Relaxed structures from a DFT study of Ru on Si's site in SiC (P63mc)

They can include metastable forms and reference structures, such as a clean host or a free molecule. Learned potentials proposed many of the starting structures, and made any amorphous part.

A periodic cell (C92RuSi91, charge -1, atomic moments summing to 0.6 μB), relaxed in r2SCAN:
184
Lattice="1.5389 7.9964 10.0772 10.7724 7.9964 0 -9.2335 10.6619 0" pbc="T T T"
Si -0.002 5.32 0.005
Si 3.078 5.325 0.001
Si 6.155 5.331 0.005
Si -4.623 7.996 0.003
Si -1.544 7.989 0.007
Si 1.536 7.988 0.007
Si 4.616 7.996 0.003
Si 7.697 7.997 0.001
Si -6.165 10.665 0.005
Si -3.085 10.659 0.006
Si -0.005 10.655 0.007
Si 3.073 10.658 0.005
Si -4.622 13.327 0.006
Si -1.543 13.324 0.007
Si 1.538 13.324 0.005
Si 4.615 13.325 0.006
Si 0.002 15.99 0
Si 3.072 15.992 0.002
C 9.131 10.71 1.828
C 1.528 18.543 1.827
C 1.626 2.714 1.852
C -0.002 5.326 1.893
C 3.089 5.343 1.889
C -4.624 7.996 1.89
C -1.544 7.992 1.894
C 1.538 7.991 1.894
C 4.616 7.999 1.891
C 7.69 7.993 1.889
C -6.162 10.662 1.894
C -3.084 10.656 1.895
C -0.005 10.656 1.896
C 3.068 10.657 1.893
C 6.133 10.664 1.889
C -4.6 13.326 1.893
C -1.539 13.319 1.896
C 1.538 13.32 1.895
C 4.614 13.321 1.893
C 7.678 13.34 1.887
C -3.077 15.994 1.892
C -0.009 15.97 1.889
C 3.08 15.974 1.891
Si -1.555 4.445 2.52
Si 1.55 4.446 2.529
Si -3.088 7.109 2.52
Si -0.004 7.1 2.521
Si 3.082 7.109 2.522
Si 6.157 7.109 2.521
Si -4.628 9.772 2.521
Si -1.546 9.768 2.522
Si 1.533 9.767 2.523
Si 4.609 9.774 2.521
Si 7.677 9.777 2.518
Ru 10.758 9.764 2.544
Si -6.145 12.444 2.531
Si -3.076 12.435 2.522
Si -0.002 12.434 2.524
Si 3.075 12.434 2.523
Si 6.152 12.436 2.522
Si -4.614 15.103 2.522
Si -1.542 15.096 2.522
Si 1.536 15.099 2.523
Si 4.613 15.097 2.52
Si -0.006 17.75 2.519
Si 3.072 17.754 2.523
C 1.54 4.441 4.423
C -0.004 7.103 4.415
C 3.077 7.106 4.416
C -4.623 9.771 4.415
C -1.543 9.769 4.415
C 1.535 9.77 4.415
C 4.614 9.772 4.415
C 7.695 9.771 4.416
C -6.157 12.439 4.425
C -3.079 12.436 4.418
C -0.002 12.436 4.418
C 3.075 12.436 4.418
C 6.153 12.436 4.417
C 9.228 12.434 4.416
C -4.618 15.101 4.416
C -1.541 15.103 4.417
C 1.536 15.102 4.419
C 4.613 15.102 4.416
C 7.689 15.102 4.414
C -3.08 17.769 4.417
C -0.001 17.77 4.419
C 3.072 17.769 4.421
C 1.549 20.443 4.609
Si -0.004 5.319 5.037
Si -1.543 7.99 5.038
Si 1.535 7.991 5.039
Si 4.615 7.994 5.038
Si -3.085 10.658 5.038
Si -0.004 10.658 5.041
Si 3.075 10.658 5.041
Si 6.16 10.657 5.038
Si -4.622 13.324 5.042
Si -1.542 13.328 5.039
Si 1.536 13.327 5.04
Si 4.615 13.326 5.038
Si 7.694 13.322 5.04
Si -6.158 15.987 5.04
Si -3.081 15.992 5.039
Si -0.001 15.997 5.041
Si 3.073 15.995 5.041
Si 6.151 15.991 5.039
Si -1.536 18.66 5.039
Si 4.608 18.661 5.042
Si 9.239 10.658 5.066
Si 1.538 18.666 5.067
Si 3.075 21.322 5.074
C 1.536 7.991 6.923
C -3.084 10.658 6.922
C -0.006 10.661 6.925
C 3.076 10.66 6.925
C 6.156 10.659 6.927
C -4.616 13.326 6.933
C -1.54 13.328 6.924
C 1.537 13.326 6.927
C 4.615 13.326 6.925
C 7.691 13.325 6.931
C 10.767 13.322 6.924
C -6.152 15.989 6.926
C -3.081 15.992 6.929
C -0.002 15.99 6.933
C 3.074 15.989 6.933
C 6.152 15.992 6.928
C 9.229 15.989 6.922
C -4.617 18.657 6.924
C -1.542 18.656 6.932
C 4.613 18.656 6.933
C 1.535 18.64 6.962
C -0.017 21.328 6.962
C 3.095 21.332 6.966
Si -0.006 8.88 7.557
Si 3.076 8.881 7.559
Si 1.536 11.549 7.56
Si 4.618 11.548 7.555
Si -1.549 11.551 7.553
Si 7.688 11.551 7.574
Si -3.079 14.214 7.559
Si -0.003 14.212 7.56
Si 3.077 14.211 7.56
Si 6.154 14.214 7.559
Si 9.232 14.212 7.559
Si -7.697 16.87 7.553
Si -4.621 16.883 7.56
Si -1.542 16.879 7.562
Si 1.536 16.874 7.575
Si 4.613 16.879 7.562
Si 7.693 16.879 7.558
Si -3.081 19.546 7.562
Si -0.004 19.545 7.569
Si 3.074 19.547 7.569
Si 6.152 19.544 7.561
Si 1.537 22.209 7.568
Si 4.621 22.214 7.576
C 3.078 8.88 9.444
C -1.555 11.556 9.43
C 1.535 11.552 9.444
C 4.622 11.552 9.438
C 10.763 16.875 9.438
C 3.077 24.861 9.43
C -3.083 14.216 9.454
C -0.003 14.211 9.455
C 3.076 14.21 9.455
C 6.156 14.217 9.453
C 9.232 14.214 9.454
C -4.62 16.882 9.455
C -1.542 16.878 9.457
C 1.536 16.87 9.467
C 4.612 16.877 9.457
C 7.692 16.88 9.453
C -3.082 19.546 9.458
C -0.005 19.542 9.466
C 3.074 19.541 9.464
C 6.148 19.545 9.456
C -1.544 22.214 9.466
C 1.535 22.207 9.463
C 4.62 22.211 9.466
Si 1.532 7.996 10.067
Si -0.003 10.655 10.067
Si 3.068 10.655 10.076
Si -1.544 13.322 10.075
Si 7.693 18.659 10.076

A periodic cell (C92RuSi91, charge +1, atomic moments summing to 0.9 μB), relaxed in r2SCAN:
184
Lattice="1.5389 7.9964 10.0772 10.7724 7.9964 0 -9.2335 10.6619 0" pbc="T T T"
Si 6.151 5.33 0.001
Si -4.617 7.996 0.001
Si -1.541 7.996 0.001
Si 1.537 7.996 0
Si 4.612 7.996 -0.001
Si -3.08 10.66 0
Si -0.002 10.661 0
Si 3.075 10.66 -0.001
Si -1.542 13.325 0
Si 1.538 13.325 0
Si 4.617 13.325 0.001
Si 3.082 15.986 0
C 1.595 2.705 1.845
C -0.001 5.336 1.891
C 3.082 5.337 1.886
C -4.618 7.996 1.889
C -1.542 7.998 1.889
C 1.536 7.998 1.888
C 4.614 7.996 1.888
C 7.688 7.992 1.887
C -6.153 10.659 1.891
C -3.08 10.66 1.888
C -0.002 10.661 1.888
C 3.075 10.662 1.887
C 6.148 10.665 1.885
C 9.168 10.716 1.859
C -4.614 13.328 1.886
C -1.541 13.324 1.887
C 1.538 13.323 1.888
C 4.617 13.325 1.888
C 7.684 13.339 1.887
C -3.081 15.99 1.889
C -0.005 15.977 1.887
C 3.081 15.976 1.888
C 1.545 18.568 1.871
Si -1.55 4.486 2.535
Si 1.544 4.477 2.535
Si -3.081 7.116 2.523
Si -0.003 7.118 2.522
Si 3.074 7.116 2.521
Si 6.144 7.101 2.521
Si -4.61 9.769 2.523
Si -1.54 9.774 2.52
Si 1.536 9.775 2.518
Si 4.607 9.772 2.52
Si 7.661 9.759 2.526
Ru 10.762 9.767 2.51
Si -6.128 12.425 2.533
Si -3.074 12.433 2.522
Si -0.001 12.436 2.519
Si 3.077 12.437 2.519
Si 6.151 12.441 2.522
Si -4.618 15.104 2.524
Si -1.548 15.094 2.522
Si 1.538 15.095 2.522
Si 4.623 15.096 2.522
Si -0.034 17.74 2.528
Si 3.109 17.737 2.534
C 1.538 4.442 4.421
C -0.004 7.106 4.415
C 3.076 7.107 4.415
C -4.62 9.772 4.416
C -1.543 9.772 4.413
C 1.535 9.771 4.413
C 4.613 9.772 4.413
C 7.685 9.769 4.412
C -6.154 12.436 4.418
C -3.079 12.437 4.415
C -0.002 12.437 4.413
C 3.075 12.437 4.412
C 6.153 12.438 4.415
C 9.227 12.44 4.421
C -4.619 15.103 4.416
C -1.543 15.1 4.415
C 1.536 15.1 4.414
C 4.615 15.101 4.415
C 7.69 15.104 4.416
C -3.081 17.767 4.414
C -0.008 17.76 4.416
C 3.077 17.761 4.421
C 1.536 20.431 4.495
Si -0.004 5.334 5.046
Si -1.544 7.997 5.038
Si 1.536 7.996 5.036
Si 4.614 7.996 5.038
Si -3.08 10.66 5.039
Si -0.004 10.66 5.034
Si 3.073 10.661 5.033
Si 6.145 10.663 5.038
Si -4.611 13.328 5.044
Si -1.54 13.324 5.038
Si 1.536 13.323 5.037
Si 4.612 13.325 5.038
Si 7.685 13.332 5.044
Si -6.152 15.996 5.043
Si -3.08 15.99 5.042
Si -0.004 15.979 5.043
Si 3.076 15.98 5.044
Si 6.152 15.991 5.041
Si -1.547 18.652 5.046
Si 4.617 18.653 5.048
Si 9.199 10.668 5.056
Si 1.53 18.62 5.057
Si 3.1 21.332 5.057
C 1.537 7.994 6.926
C -3.081 10.66 6.926
C -0.004 10.66 6.924
C 3.076 10.66 6.923
C 6.154 10.66 6.924
C -4.616 13.326 6.929
C -1.541 13.327 6.926
C 1.536 13.325 6.925
C 4.615 13.328 6.925
C 7.691 13.328 6.93
C 10.77 13.326 6.93
C -6.155 15.992 6.93
C -3.079 15.992 6.929
C -0.003 15.99 6.928
C 3.076 15.989 6.929
C 6.152 15.993 6.928
C 9.23 15.991 6.926
C -4.618 18.657 6.925
C -1.542 18.657 6.929
C 1.537 18.655 6.935
C 4.615 18.657 6.93
C -0.005 21.324 6.936
C 3.081 21.325 6.938
Si -0.005 8.882 7.547
Si 3.078 8.882 7.548
Si -1.544 11.551 7.548
Si 1.536 11.551 7.546
Si 4.617 11.552 7.546
Si 7.687 11.553 7.562
Si -3.078 14.216 7.559
Si -0.002 14.213 7.558
Si 3.075 14.212 7.558
Si 6.152 14.217 7.559
Si 9.229 14.216 7.559
Si -7.695 16.878 7.553
Si -4.616 16.882 7.559
Si -1.541 16.879 7.56
Si 1.537 16.872 7.563
Si 4.614 16.879 7.56
Si 7.691 16.88 7.557
Si -3.081 19.546 7.558
Si -0.006 19.543 7.563
Si 3.079 19.545 7.562
Si 6.154 19.546 7.559
Si 1.539 22.212 7.562
Si 4.622 22.213 7.565
C 3.076 8.879 9.446
C -1.55 11.555 9.446
C 1.535 11.551 9.444
C 4.624 11.555 9.44
C 10.767 16.877 9.448
C -3.08 14.216 9.453
C -0.002 14.215 9.454
C 3.075 14.214 9.453
C 6.153 14.216 9.453
C 9.23 14.214 9.454
C -4.618 16.88 9.454
C -1.541 16.88 9.454
C 1.536 16.88 9.454
C 4.614 16.88 9.453
C 7.692 16.88 9.453
C -3.081 19.546 9.453
C -0.003 19.545 9.454
C 3.076 19.546 9.453
C 6.153 19.546 9.452
C -1.542 22.212 9.455
C 1.537 22.209 9.453
C 4.618 22.21 9.456
C 3.076 24.866 9.451
Si 1.535 7.988 10.039
Si -0.01 10.663 10.032
Si 3.083 10.664 10.027
Si -1.543 13.333 10.075
Si 1.536 13.33 10.074
Si 4.615 13.33 10.072
Si 9.226 15.988 10.073
Si -4.615 18.654 10.075
Si 7.688 18.656 10.072
Si -3.077 21.321 10.073
Si 1.532 23.983 10.075

A periodic cell (C48RuSi47, charge +2, net moment 2 μB), relaxed in HSE06:
96
Lattice="0 0 10.0772 9.2335 5.3309 0 0 10.6619 0" pbc="T T T"
C 1.567 2.681 1.873
C 4.614 2.667 1.884
C 0 5.337 1.885
C 3.079 5.328 1.884
C 6.151 5.328 1.888
C 1.537 7.995 1.882
C 4.612 7.998 1.883
C 7.654 8.021 1.873
C 0.002 10.617 1.873
C 3.083 10.658 1.885
C 6.153 10.662 1.882
C 7.694 13.322 1.884
Si 4.609 4.438 2.527
Si 1.537 4.494 2.539
Si 3.078 7.108 2.526
Si 6.107 7.083 2.539
Ru 9.227 7.106 2.513
Si 1.586 9.745 2.538
Si 4.622 9.768 2.525
Si 7.693 9.828 2.538
Si 3.122 12.41 2.539
Si 6.156 12.438 2.526
Si 9.232 12.446 2.526
Si 7.649 15.075 2.539
C 1.54 4.448 4.418
C 4.615 4.441 4.415
C -0.001 7.107 4.415
C 3.077 7.107 4.415
C 6.147 7.106 4.418
C 9.232 7.107 4.44
C 1.544 9.768 4.417
C 4.616 9.773 4.415
C 7.692 9.78 4.417
C 3.083 12.436 4.418
C 6.154 12.438 4.415
C 7.689 15.098 4.418
Si 0 5.338 5.049
Si 3.087 5.337 5.046
Si 6.148 5.327 5.05
Si 1.54 7.986 5.045
Si 4.606 8.001 5.046
Si 3.084 10.657 5.049
Si 6.147 10.667 5.045
Si 4.626 13.331 5.046
Si 7.693 13.316 5.046
Si 1.587 2.693 5.052
Si 7.645 8.024 5.051
Si 0 10.605 5.051
C 0 0.002 6.926
C 1.537 2.663 6.926
C 0.001 5.334 6.928
C 3.078 5.332 6.929
C 6.152 5.329 6.928
C 1.54 7.996 6.928
C 4.616 7.996 6.929
C 7.697 7.995 6.926
C 3.081 10.66 6.928
C 6.157 10.663 6.928
C 4.618 13.326 6.929
C 7.694 13.326 6.929
Si 0.001 3.563 7.545
Si 7.687 6.214 7.546
Si 1.548 11.545 7.545
Si 3.087 3.558 7.551
Si 1.541 6.221 7.558
Si 4.616 6.22 7.558
Si 0.001 8.875 7.55
Si 3.079 8.884 7.558
Si 6.148 8.89 7.55
Si 4.62 11.55 7.558
Si 7.695 11.551 7.558
Si 6.157 14.214 7.559
C 0.001 3.558 9.444
C 7.692 6.218 9.445
C 1.544 11.549 9.444
C 3.082 3.556 9.452
C 6.156 3.554 9.454
C 1.54 6.22 9.453
C 4.617 6.219 9.453
C 0.001 8.881 9.452
C 3.079 8.886 9.452
C 6.153 8.887 9.451
C 4.618 11.55 9.452
C 7.697 11.55 9.452
Si 1.539 2.665 10.015
Si 7.693 7.998 10.015
Si 0.001 10.66 10.014
Si 0.001 5.34 10.069
Si 3.076 5.335 10.07
Si 6.148 5.326 10.07
Si 1.544 7.995 10.069
Si 4.612 7.993 10.07
Si 3.086 10.658 10.068
Si 6.158 10.667 10.069
Si 4.62 13.323 10.07
Si 7.69 13.324 10.07

A periodic cell (C48RuSi47, charge +1, net moment 1 μB), relaxed in HSE06:
96
Lattice="0 0 10.0772 9.2335 5.3309 0 0 10.6619 0" pbc="T T T"
C 1.577 2.701 1.851
C 4.617 2.671 1.881
C 0.004 5.337 1.887
C 3.085 5.335 1.883
C 6.155 5.332 1.885
C 1.546 7.988 1.883
C 4.615 8.003 1.882
C 7.649 8.044 1.858
C 0.008 10.588 1.876
C 3.086 10.664 1.884
C 6.152 10.672 1.882
C 7.695 13.316 1.884
Si 4.613 4.442 2.521
Si 1.546 4.479 2.533
Si 0.003 7.111 2.521
Si 3.084 7.109 2.52
Si 6.128 7.097 2.525
Ru 9.226 7.1 2.504
Si 1.577 9.748 2.529
Si 4.622 9.775 2.519
Si 7.69 9.816 2.532
Si 3.104 12.428 2.527
Si 6.155 12.44 2.52
Si 7.664 15.078 2.527
C 1.543 4.444 4.417
C 4.619 4.443 4.412
C 0.003 7.107 4.413
C 3.08 7.108 4.411
C 6.149 7.107 4.41
C 1.546 9.767 4.415
C 4.619 9.775 4.411
C 7.694 9.777 4.418
C 3.085 12.439 4.411
C 6.158 12.439 4.411
C 7.692 15.097 4.414
C 0.001 1.775 4.469
Si 1.567 2.674 5.046
Si 0.002 5.334 5.042
Si 3.085 5.335 5.039
Si 6.155 5.329 5.039
Si 1.543 7.99 5.04
Si 4.613 8.001 5.037
Si 7.666 8.006 5.047
Si 0.001 10.626 5.048
Si 3.084 10.661 5.041
Si 6.154 10.666 5.04
Si 4.625 13.33 5.038
Si 7.697 13.319 5.039
C 1.545 2.668 6.929
C 0.004 5.333 6.925
C 3.083 5.334 6.924
C 6.157 5.331 6.923
C 1.543 7.995 6.926
C 4.617 7.998 6.923
C 7.694 7.999 6.928
C 0.003 10.661 6.928
C 3.082 10.663 6.924
C 6.157 10.666 6.924
C 4.622 13.329 6.923
C 7.698 13.326 6.926
Si 0.004 3.56 7.547
Si 3.089 3.56 7.55
Si 7.693 6.218 7.547
Si 6.151 8.892 7.549
Si 1.548 11.55 7.548
Si 1.544 6.22 7.556
Si 4.62 6.223 7.554
Si 0.004 8.878 7.552
Si 3.081 8.887 7.555
Si 4.62 11.554 7.554
Si 7.698 11.55 7.556
Si 6.161 14.216 7.554
C 0.002 3.558 9.442
C 3.089 3.561 9.442
C 4.622 6.223 9.45
C 7.697 6.218 9.445
C 0.004 8.879 9.45
C 3.081 8.888 9.45
C 6.151 8.893 9.444
C 1.543 11.549 9.444
C 4.619 11.555 9.449
C 6.161 14.218 9.45
C 1.543 6.219 9.45
C 7.699 11.55 9.451
Si 1.547 2.669 10.027
Si 7.689 8.001 10.028
Si 0.003 10.658 10.037
Si 4.621 2.667 10.068
Si 0.004 5.335 10.072
Si 3.082 5.335 10.07
Si 6.155 5.33 10.07
Si 1.547 7.994 10.071
Si 4.616 7.998 10.069
Si 3.084 10.662 10.07
Si 6.157 10.669 10.07
Si 7.694 13.325 10.072

A periodic cell (C48RuSi47), relaxed in HSE06:
96
Lattice="0 0 10.0772 9.2335 5.3309 0 0 10.6619 0" pbc="T T T"
Si 4.618 2.666 0
Si -0.001 5.329 0
Si 3.08 5.331 -0.001
Si 6.157 5.332 0.001
Si 1.538 7.994 -0.001
Si 4.615 7.998 0.001
Si 3.076 10.662 0
Si 6.153 10.663 0
Si 7.695 13.325 0
C 1.603 2.702 1.857
C -0.001 5.336 1.889
C 3.083 5.337 1.888
C 6.152 5.329 1.891
C 1.543 7.985 1.888
C 4.603 7.997 1.889
C 7.623 8.036 1.855
C 3.082 10.658 1.889
C 6.148 10.672 1.888
C 4.624 13.329 1.888
C 7.689 13.316 1.889
C 9.232 15.913 1.856
Si 4.613 4.441 2.519
Si 1.543 4.457 2.522
Si 3.076 7.107 2.518
Si 6.136 7.106 2.521
Ru 9.232 7.107 2.51
Si 1.55 9.758 2.522
Si 4.618 9.77 2.518
Si 7.686 9.79 2.521
Si 3.094 12.434 2.522
Si 6.154 12.439 2.518
Si 9.231 12.441 2.518
Si 7.683 15.089 2.522
C 1.541 4.445 4.415
C 4.615 4.442 4.414
C 3.078 7.107 4.411
C 6.151 7.109 4.415
C 1.54 9.768 4.415
C 4.617 9.773 4.413
C 7.692 9.777 4.415
C 3.082 12.439 4.415
C 6.155 12.439 4.411
C 9.232 12.439 4.412
C 7.692 15.1 4.415
C 9.232 7.107 4.504
Si 1.546 2.669 5.046
Si 4.619 2.666 5.039
Si 0.001 5.332 5.037
Si 3.079 5.333 5.039
Si 6.155 5.33 5.037
Si 1.54 7.993 5.038
Si 4.614 7.996 5.038
Si 7.688 8.001 5.046
Si 0.001 10.653 5.047
Si 3.079 10.661 5.037
Si 6.155 10.664 5.038
Si 7.693 13.325 5.038
C 1.548 2.67 6.934
C 0 5.333 6.924
C 3.08 5.333 6.926
C 6.155 5.331 6.924
C 1.54 7.993 6.925
C 4.615 7.997 6.925
C 7.687 8.002 6.934
C 0.001 10.65 6.935
C 3.079 10.659 6.924
C 6.153 10.664 6.925
C 4.619 13.327 6.926
C 7.693 13.324 6.925
Si 0.002 3.556 7.552
Si 3.086 3.559 7.558
Si 1.541 6.217 7.559
Si 4.619 6.221 7.559
Si 7.695 6.219 7.552
Si 0.001 8.875 7.557
Si 3.077 8.883 7.559
Si 6.15 8.89 7.557
Si 1.542 11.549 7.553
Si 7.694 11.549 7.559
Si 4.616 11.552 7.558
Si 6.158 14.216 7.558
C 0.001 3.557 9.446
C 3.089 3.56 9.446
C 7.694 6.218 9.445
C 0 8.872 9.444
C 6.145 8.891 9.444
C 1.542 11.548 9.446
C 1.541 6.218 9.454
C 4.619 6.222 9.455
C 3.076 8.884 9.454
C 7.694 11.549 9.454
C 4.616 11.552 9.454
C 6.159 14.216 9.454
Si 1.545 2.668 10.052
Si 7.687 8 10.052
Si 0 10.653 10.053

A periodic cell (C48RuSi47, charge -1, net moment 1 μB), relaxed in HSE06:
96
Lattice="0 0 10.0772 9.2335 5.3309 0 0 10.6619 0" pbc="T T T"
Si 1.533 2.662 0.007
Si 4.616 2.666 0.004
Si 3.078 5.33 0.004
Si 4.616 8.001 -0.001
Si 3.07 10.665 0.001
Si 6.152 10.657 -0.001
Si 9.232 10.654 0.002
Si 7.699 13.324 -0.001
C 7.595 8.029 1.821
C 9.212 15.891 1.82
C 1.614 2.709 1.87
C 3.081 5.341 1.89
C 6.146 5.325 1.888
C 1.538 7.984 1.888
C 4.593 7.999 1.888
C 3.076 10.662 1.89
C 6.145 10.668 1.888
C 9.232 10.659 1.89
C 4.627 13.325 1.89
C 7.686 13.306 1.888
Si 3.081 1.783 2.528
Si 1.546 4.442 2.529
Si 4.61 4.439 2.517
Si 3.071 7.108 2.516
Si 6.138 7.111 2.506
Ru 9.216 7.097 2.526
Si 1.528 9.767 2.51
Si 4.611 9.772 2.516
Si 7.684 9.766 2.511
Si 6.152 12.433 2.516
Si 9.229 12.434 2.516
Si 7.688 15.088 2.507
C 1.546 4.449 4.423
C 4.617 4.443 4.412
C 7.699 4.446 4.408
C 0.001 7.109 4.412
C 3.081 7.11 4.411
C 6.16 7.109 4.407
C 1.539 9.773 4.409
C 4.619 9.773 4.412
C 7.694 9.773 4.409
C 3.087 12.442 4.423
C 6.159 12.44 4.411
C 0.028 1.794 4.574
Si 0.009 0.015 5.047
Si 0.002 5.329 5.033
Si 3.082 5.334 5.039
Si 6.161 5.333 5.029
Si 1.542 7.999 5.032
Si 4.623 7.995 5.033
Si 7.712 7.996 5.047
Si 3.078 10.664 5.033
Si 6.16 10.663 5.032
Si 4.622 13.329 5.039
Si 7.697 13.333 5.033
Si 1.547 2.67 5.065
C 0 5.33 6.923
C 3.083 5.335 6.928
C 6.157 5.331 6.919
C 1.541 7.992 6.92
C 4.614 7.998 6.922
C 7.683 8.007 6.939
C 0.004 10.646 6.939
C 3.078 10.662 6.923
C 6.153 10.665 6.92
C 4.623 13.329 6.927
C 7.695 13.324 6.921
C 1.565 2.68 6.955
Si 1.541 0.893 7.56
Si 0.005 3.552 7.56
Si 3.092 3.562 7.574
Si 1.541 6.217 7.558
Si 4.622 6.222 7.556
Si 7.698 6.22 7.551
Si 0.002 8.875 7.557
Si 3.076 8.886 7.556
Si 6.149 8.891 7.557
Si 7.695 11.547 7.556
Si 4.616 11.552 7.558
Si 6.161 14.218 7.556
C -0.001 3.557 9.449
C 7.686 6.214 9.435
C 0.001 8.866 9.433
C 6.14 8.894 9.433
C 1.542 11.548 9.449
C 3.09 3.561 9.455
C 1.54 6.217 9.453
C 4.617 6.223 9.452
C 3.075 8.884 9.452
C 7.693 11.547 9.451
C 4.616 11.552 9.454
C 6.16 14.214 9.453
Si 6.159 5.332 10.075
Si 9.225 5.329 10.061
Si 1.533 7.995 10.076
Si 7.688 7.99 10.061

A periodic cell (C48RuSi47, charge -2, net moment 2 μB), relaxed in HSE06:
96
Lattice="0 0 10.0772 9.2335 5.3309 0 0 10.6619 0" pbc="T T T"
Si 1.54 2.667 0.019
Si 4.618 2.67 0.004
Si 3.082 5.33 0.006
Si 6.162 5.335 0.003
Si 9.23 5.335 0.004
Si 1.532 7.996 0.002
Si 4.62 8.002 0.009
Si 7.696 7.991 0.002
Si 3.067 10.665 0.004
Si 6.151 10.655 0.002
Si 9.231 10.652 0.005
Si 7.701 13.327 0.009
C 1.683 2.751 1.84
C 7.576 8.034 1.827
C 9.206 15.869 1.829
C 0 5.328 1.891
C 6.145 5.323 1.886
C 3.087 5.357 1.891
C 1.537 7.983 1.889
C 4.594 7.996 1.894
C 3.075 10.664 1.89
C 6.143 10.667 1.889
C 4.643 13.323 1.89
C 7.682 13.307 1.894
Ru 0.004 1.778 2.507
Si 3.083 1.796 2.515
Si 1.556 4.438 2.516
Si 4.611 4.44 2.51
Si 7.697 4.447 2.515
Si 3.072 7.115 2.513
Si 6.162 7.107 2.513
Si 1.518 9.77 2.507
Si 4.608 9.769 2.512
Si 7.682 9.756 2.506
Si 6.157 12.43 2.513
Si 9.224 12.435 2.512
C 3.083 1.779 4.416
C 1.542 4.446 4.417
C 4.614 4.441 4.41
C 3.074 7.108 4.411
C 6.15 7.108 4.414
C 1.533 9.774 4.409
C 4.614 9.771 4.411
C 7.692 9.767 4.408
C 6.154 12.435 4.411
C 9.23 12.438 4.411
C 7.692 15.098 4.415
C 0.006 1.779 4.591
Si 4.615 2.664 5.034
Si 3.076 5.33 5.035
Si 6.161 5.333 5.028
Si 9.227 5.352 5.044
Si 1.536 8.001 5.029
Si 4.617 7.993 5.032
Si 7.711 7.979 5.044
Si 3.072 10.665 5.027
Si 6.158 10.657 5.028
Si 9.232 10.654 5.027
Si 7.691 13.328 5.032
Si 1.529 2.66 5.051
C 3.081 5.337 6.923
C 6.157 5.331 6.92
C 1.541 7.992 6.919
C 4.612 7.996 6.922
C 7.677 8.009 6.944
C 0.004 10.639 6.944
C 3.077 10.661 6.92
C 6.153 10.665 6.918
C 9.232 10.662 6.92
C 4.624 13.327 6.923
C 7.694 13.322 6.923
C 1.564 2.68 6.95
Si 1.539 0.893 7.561
Si 0.004 3.551 7.561
Si 3.094 3.562 7.567
Si 1.539 6.217 7.558
Si 4.621 6.221 7.559
Si 7.7 6.221 7.555
Si 0.002 8.874 7.563
Si 3.076 8.886 7.558
Si 6.147 8.891 7.562
Si 7.694 11.547 7.558
Si 4.616 11.551 7.558
Si 6.16 14.217 7.559
C 0.004 3.559 9.447
C 3.1 3.567 9.438
C 7.689 6.215 9.438
C 0.002 8.867 9.436
C 6.141 8.894 9.435
C 1.545 11.552 9.447
C 1.541 6.217 9.453
C 4.62 6.226 9.453
C 3.075 8.883 9.453
C 7.691 11.548 9.453
C 4.615 11.553 9.453
C 6.164 14.215 9.453

A periodic cell (C48RuSi47, charge -4, net moment 2 μB), relaxed in HSE06:
96
Lattice="0 0 10.0772 9.2335 5.3309 0 0 10.6619 0" pbc="T T T"
Si 4.611 2.673 0.01
Si 0 5.317 0.006
Si 3.082 5.323 0.01
Si 6.167 5.338 0.005
Si 9.231 5.38 0.048
Si 1.53 7.999 0.009
Si 4.625 8.005 0.01
Si 7.735 7.97 0.046
Si 3.066 10.67 0.006
Si 6.153 10.653 0.009
Si 7.706 13.331 0.01
Si 1.5 2.644 0.055
C 1.703 2.76 1.836
C 7.525 8.086 1.822
C 9.227 15.802 1.825
C 6.152 5.329 1.886
C 3.091 5.355 1.892
C 1.547 7.97 1.893
C 4.586 8.001 1.893
C 3.077 10.661 1.888
C 6.137 10.682 1.893
C 9.232 10.661 1.887
C 4.646 13.326 1.892
C 7.684 13.299 1.893
Si 3.058 1.795 2.511
Si 1.543 4.415 2.511
Si 4.611 4.44 2.503
Si 3.074 7.109 2.504
Si 6.169 7.123 2.506
Ru 9.223 7.104 2.49
Si 7.686 9.743 2.507
Si 1.51 9.781 2.508
Si 4.611 9.773 2.507
Si 6.155 12.435 2.504
Si 9.231 12.434 2.507
Si 7.715 15.109 2.506
C 3.082 1.778 4.415
C 1.542 4.444 4.416
C 4.615 4.441 4.409
C 0 7.104 4.411
C 3.079 7.108 4.41
C 6.152 7.109 4.412
C 1.538 9.768 4.412
C 4.614 9.774 4.412
C 7.69 9.774 4.412
C 6.158 12.438 4.41
C 7.694 15.1 4.412
C 0.005 1.778 4.613
Si 0.002 0.031 5.034
Si 1.515 2.65 5.039
Si 4.613 2.663 5.028
Si -0.001 5.317 5.023
Si 3.074 5.328 5.028
Si 6.166 5.336 5.021
Si 1.539 8 5.026
Si 4.622 7.994 5.027
Si 7.724 7.98 5.034
Si 3.067 10.667 5.023
Si 6.16 10.659 5.026
Si 7.696 13.332 5.027
C 1.565 2.68 6.949
C 3.082 5.335 6.92
C 6.152 5.329 6.915
C 1.54 7.988 6.919
C 4.61 7.998 6.92
C 7.671 8.011 6.944
C 0.002 10.634 6.944
C 3.078 10.659 6.917
C 6.149 10.667 6.919
C 9.231 10.663 6.917
C 4.623 13.329 6.92
C 7.694 13.32 6.92
Si 1.537 0.891 7.565
Si 0.002 3.55 7.564
Si 3.089 3.56 7.576
Si 6.16 3.556 7.56
Si 1.54 6.214 7.559
Si 4.621 6.222 7.56
Si 7.699 6.221 7.559
Si 0.002 8.875 7.572
Si 3.074 8.886 7.56
Si 6.148 8.891 7.572
Si 7.694 11.545 7.56
Si 4.613 11.553 7.559
C 0.003 3.569 9.438
C 3.095 3.563 9.439
C 7.682 6.212 9.431
C 0.004 8.871 9.434
C 6.145 8.896 9.434
C 1.553 11.545 9.439
C 1.544 6.216 9.451
C 4.621 6.228 9.452
C 3.075 8.886 9.451
C 7.694 11.548 9.451
C 4.616 11.557 9.451
C 6.165 14.216 9.452
